Relaxed crystal structures

BaLaSiN3 (Cmce), relaxed in r2SCAN:
{"group": "Cmce", "cell": {"a": 5.665, "b": 11.037, "c": 12.224}, "sites": [["La", "8f", 0, 0.0607, 0.1457], ["Ba", "8f", 0, 0.3681, 0.0707], ["Si", "8f", 0, 0.7639, 0.1725], ["N", "8f", 0, 0.8569, 0.0536], ["N", "8f", 0, 0.6055, 0.1562], ["N", "8e", 0.25, 0.8023, 0.25]]}

Ba2TiSiN4 (Pca21), relaxed in r2SCAN:
{"group": "Pca2_1", "cell": {"a": 11.328, "b": 5.616, "c": 15.955}, "sites": [["Ba", "4a", 0.0101, 0.4998, 0.063], ["Ba", "4a", 0.9919, 0.006, 0.9319], ["Ba", "4a", 0.2608, 0.5905, 0.1836], ["Ba", "4a", 0.741, 0.913, 0.8103], ["Si", "4a", 0.0021, -0.0008, 0.1847], ["Si", "4a", 0.7381, 0.4447, 0.935], ["Ti", "4a", 0.995, 0.5005, 0.8095], ["Ti", "4a", 0.2586, 0.0561, 0.0582], ["N", "4a", 0.2815, 0.3783, 0.0207], ["N", "4a", 0.7165, 0.1485, 0.9665], ["N", "4a", 0.4036, 0.9351, 0.1031], ["N", "4a", 0.6044, 0.5668, 0.8979], ["N", "4a", 0.9776, 0.1838, 0.2709], ["N", "4a", 0.0229, 0.2939, 0.7171], ["N", "4a", 0.1453, 0.0437, 0.1467], ["N", "4a", 0.8396, 0.4519, 0.8526]]}

Sr2TiSiN4 (Pca21), relaxed in r2SCAN:
{"group": "Pca2_1", "cell": {"a": 10.88, "b": 5.443, "c": 15.574}, "sites": [["Sr", "4a", 0.0149, 0.5087, 0.065], ["Sr", "4a", 0.9896, 0.0036, 0.9376], ["Sr", "4a", 0.272, 0.5852, 0.1865], ["Sr", "4a", 0.7328, 0.9203, 0.817], ["Si", "4a", 0.0085, -0.0031, 0.19], ["Si", "4a", 0.7326, 0.4503, 0.9367], ["Ti", "4a", 0.9895, 0.5014, 0.8124], ["Ti", "4a", 0.2658, 0.0501, 0.0648], ["N", "4a", 0.2932, 0.3768, 0.0223], ["N", "4a", 0.7073, 0.1494, 0.9721], ["N", "4a", 0.4209, 0.9123, 0.1003], ["N", "4a", 0.5905, 0.5867, 0.9086], ["N", "4a", 0.9722, 0.1674, 0.2818], ["N", "4a", 0.0298, 0.3092, 0.7141], ["N", "4a", 0.1637, 0.0373, 0.1647], ["N", "4a", 0.8219, 0.4481, 0.8436]]}

BaWSiN4 (P63), relaxed in r2SCAN:
{"group": "P6_3", "cell": {"a": 5.376, "c": 9.2}, "sites": [["Ba", "2a", 0, 0, 0.25], ["W", "2b", "1/3", "2/3", 0.5437], ["Si", "2b", "1/3", "2/3", 0.9302], ["N", "2b", "1/3", "2/3", 0.7438], ["N", "6c", 0.0141, 0.374, 0.9849]]}

SrWSiN4 (P63), relaxed in r2SCAN:
{"group": "P6_3", "cell": {"a": 9.173, "c": 8.772}, "sites": [["Sr", "2a", 0, 0, 0.25], ["Sr", "2b", "1/3", "2/3", 0.275], ["Sr", "2b", "2/3", "1/3", 0.2306], ["W", "6c", 0.6816, 0.6615, 0.538], ["Si", "6c", 0.6614, 0.9828, 0.4251], ["N", "6c", 0.7616, 0.8902, 0.5154], ["N", "6c", 0.4613, 0.9139, 0.4972], ["N", "6c", 0.7854, 0.1986, 0.4236], ["N", "6c", 0.7221, 0.6358, 0.7391]]}

PbWSiN4 (P63), relaxed in r2SCAN:
{"group": "P6_3", "cell": {"a": 9.232, "c": 9.103}, "sites": [["Pb", "2a", 0, 0, 0.1222], ["Pb", "2b", "1/3", "2/3", 0.2446], ["Pb", "2b", "2/3", "1/3", 0.235], ["W", "6c", 0.6714, 0.6587, 0.4839], ["Si", "6c", 0.6674, 0.9886, 0.3636], ["N", "6c", 0.7558, 0.8861, 0.4525], ["N", "6c", 0.4647, 0.9168, 0.4255], ["N", "6c", 0.7846, 0.2023, 0.3832], ["N", "6c", 0.7061, 0.6431, 0.6807]]}

Ba3Ta2Si2N8 (Pca21), relaxed in r2SCAN:
{"group": "Pca2_1", "cell": {"a": 11.359, "b": 5.667, "c": 16.09}, "sites": [["Ba", "4a", -0.0029, 0.4917, 0.055], ["Ba", "4a", 0.2532, 0.544, 0.2062], ["Ba", "4a", 0.738, 0.968, 0.8578], ["Si", "4a", 0.0121, -0.0088, 0.2082], ["Si", "4a", 0.7408, 0.4792, 0.9576], ["Ta", "4a", 0.9971, 0.5113, 0.8284], ["Ta", "4a", 0.2661, 0.0182, 0.0866], ["N", "4a", 0.2743, 0.3262, 0.0368], ["N", "4a", 0.7194, 0.2131, 1.0066], ["N", "4a", 0.4181, 0.927, 0.1275], ["N", "4a", 0.6148, 0.5718, 0.9078], ["N", "4a", 0.9748, 0.1704, 0.2922], ["N", "4a", 0.0069, 0.3105, 0.7301], ["N", "4a", 0.1613, 0.0317, 0.1831], ["N", "4a", 0.8455, 0.4746, 0.8805]]}

Sr3Ta2Si2N8 (Pca21), relaxed in r2SCAN:
{"group": "Pca2_1", "cell": {"a": 10.975, "b": 5.484, "c": 15.646}, "sites": [["Sr", "4a", 0.0056, 0.5208, 0.045], ["Sr", "4a", 0.2686, 0.5497, 0.1873], ["Sr", "4a", 0.7253, 0.9661, 0.8378], ["Si", "4a", 0.0109, 0.0127, 0.19], ["Si", "4a", 0.732, 0.4776, 0.9364], ["Ta", "4a", 0.9893, 0.4905, 0.8123], ["Ta", "4a", 0.2679, 0.0206, 0.0658], ["N", "4a", 0.2915, 0.341, 0.017], ["N", "4a", 0.7018, 0.2003, 0.9838], ["N", "4a", 0.4196, 0.8874, 0.1055], ["N", "4a", 0.596, 0.6083, 0.9022], ["N", "4a", 0.9651, 0.1873, 0.2771], ["N", "4a", 0.0185, 0.2981, 0.7091], ["N", "4a", 0.1668, 0.0484, 0.1693], ["N", "4a", 0.8188, 0.4587, 0.8445]]}

BaSr2Ta2Si2N8 (Pca21), relaxed in r2SCAN:
{"group": "Pca2_1", "cell": {"a": 11.029, "b": 5.571, "c": 15.795}, "sites": [["Sr", "4a", 0.004, 0.5218, 0.043], ["Sr", "4a", 0.2706, 0.5376, 0.1847], ["Ba", "4a", 0.7358, 0.9693, 0.8347], ["Si", "4a", 0.0094, 0.022, 0.1885], ["Si", "4a", 0.7319, 0.4872, 0.9357], ["Ta", "4a", 0.9876, 0.4825, 0.8113], ["Ta", "4a", 0.2669, 0.0118, 0.0644], ["N", "4a", 0.2956, 0.3173, 0.0087], ["N", "4a", 0.7031, 0.224, 0.9894], ["N", "4a", 0.4145, 0.8756, 0.1082], ["N", "4a", 0.5937, 0.6036, 0.9019], ["N", "4a", 0.9732, 0.1999, 0.2754], ["N", "4a", 0.0194, 0.284, 0.7102], ["N", "4a", 0.1622, 0.0593, 0.1625], ["N", "4a", 0.8177, 0.4564, 0.8439]]}

SrWSiN4 (P1), relaxed in r2SCAN:
{"group": "P1", "cell": {"a": 8.799, "b": 9.121, "c": 5.323, "alpha": 89.86, "beta": 93.26, "gamma": 90.07}, "sites": [["Sr", "1a", 0.494, 0, 0.259], ["Sr", "1a", 0.5132, 0.4972, 0.75], ["Sr", "1a", 0.0369, 0.9918, 0.1961], ["Sr", "1a", 0.9784, 0.4926, 0.7929], ["W", "1a", 0.2066, 0.8296, 0.7097], ["Si", "1a", 0.8285, 0.3354, 0.2777], ["Si", "1a", 0.82, 0.8336, 0.7241], ["W", "1a", 0.214, 0.3405, 0.2639], ["W", "1a", 0.7177, 0.669, 0.218], ["Si", "1a", 0.3127, 0.1681, 0.7724], ["W", "1a", 0.7016, 0.1695, 0.7901], ["Si", "1a", 0.3371, 0.6705, 0.1985], ["N", "1a", 0.2789, 0.1762, 0.4489], ["N", "1a", 0.7491, 0.6805, 0.5651], ["N", "1a", 0.7551, 0.3151, 0.5671], ["N", "1a", 0.2853, 0.8087, 0.3955], ["N", "1a", 0.3393, 0.5005, 0.3367], ["N", "1a", 0.7108, 0.9863, 0.6511], ["N", "1a", 0.2815, 0.9931, 0.8823], ["N", "1a", 0.7451, 0.4787, 0.1061], ["N", "1a", 0.2044, 0.2938, 0.9254], ["N", "1a", 0.8366, 0.7966, 0.0439], ["N", "1a", 0.2275, 0.6666, 0.9155], ["N", "1a", 0.8164, 0.1791, 0.0942], ["N", "1a", 0.5007, 0.2073, 0.8557], ["N", "1a", 0.5193, 0.7141, 0.118], ["N", "1a", 1.0031, 0.8676, 0.6425], ["N", "1a", 0.0167, 0.3886, 0.3299]]}

SrWSiN4 (Pca21), relaxed in r2SCAN:
{"group": "Pca2_1", "cell": {"a": 10.837, "b": 5.473, "c": 15.251}, "sites": [["Sr", "4a", -0.0037, 0.5376, 0.058], ["Sr", "4a", 0.7232, 0.9753, 0.8221], ["Si", "4a", 0.0213, 0.0215, 0.191], ["Si", "4a", 0.7301, 0.5023, 0.936], ["W", "4a", 0.9812, 0.4785, 0.8117], ["W", "4a", 0.2731, -0.0068, 0.0664], ["N", "4a", 0.2969, 0.269, -0.0039], ["N", "4a", 0.7038, 0.2469, 0.998], ["N", "4a", 0.4276, 0.8991, 0.1044], ["N", "4a", 0.5883, 0.6078, 0.9014], ["N", "4a", 0.9932, 0.1982, 0.2819], ["N", "4a", 0.0141, 0.2775, 0.7172], ["N", "4a", 0.1733, 0.0546, 0.1618], ["N", "4a", 0.8197, 0.4294, 0.8475]]}
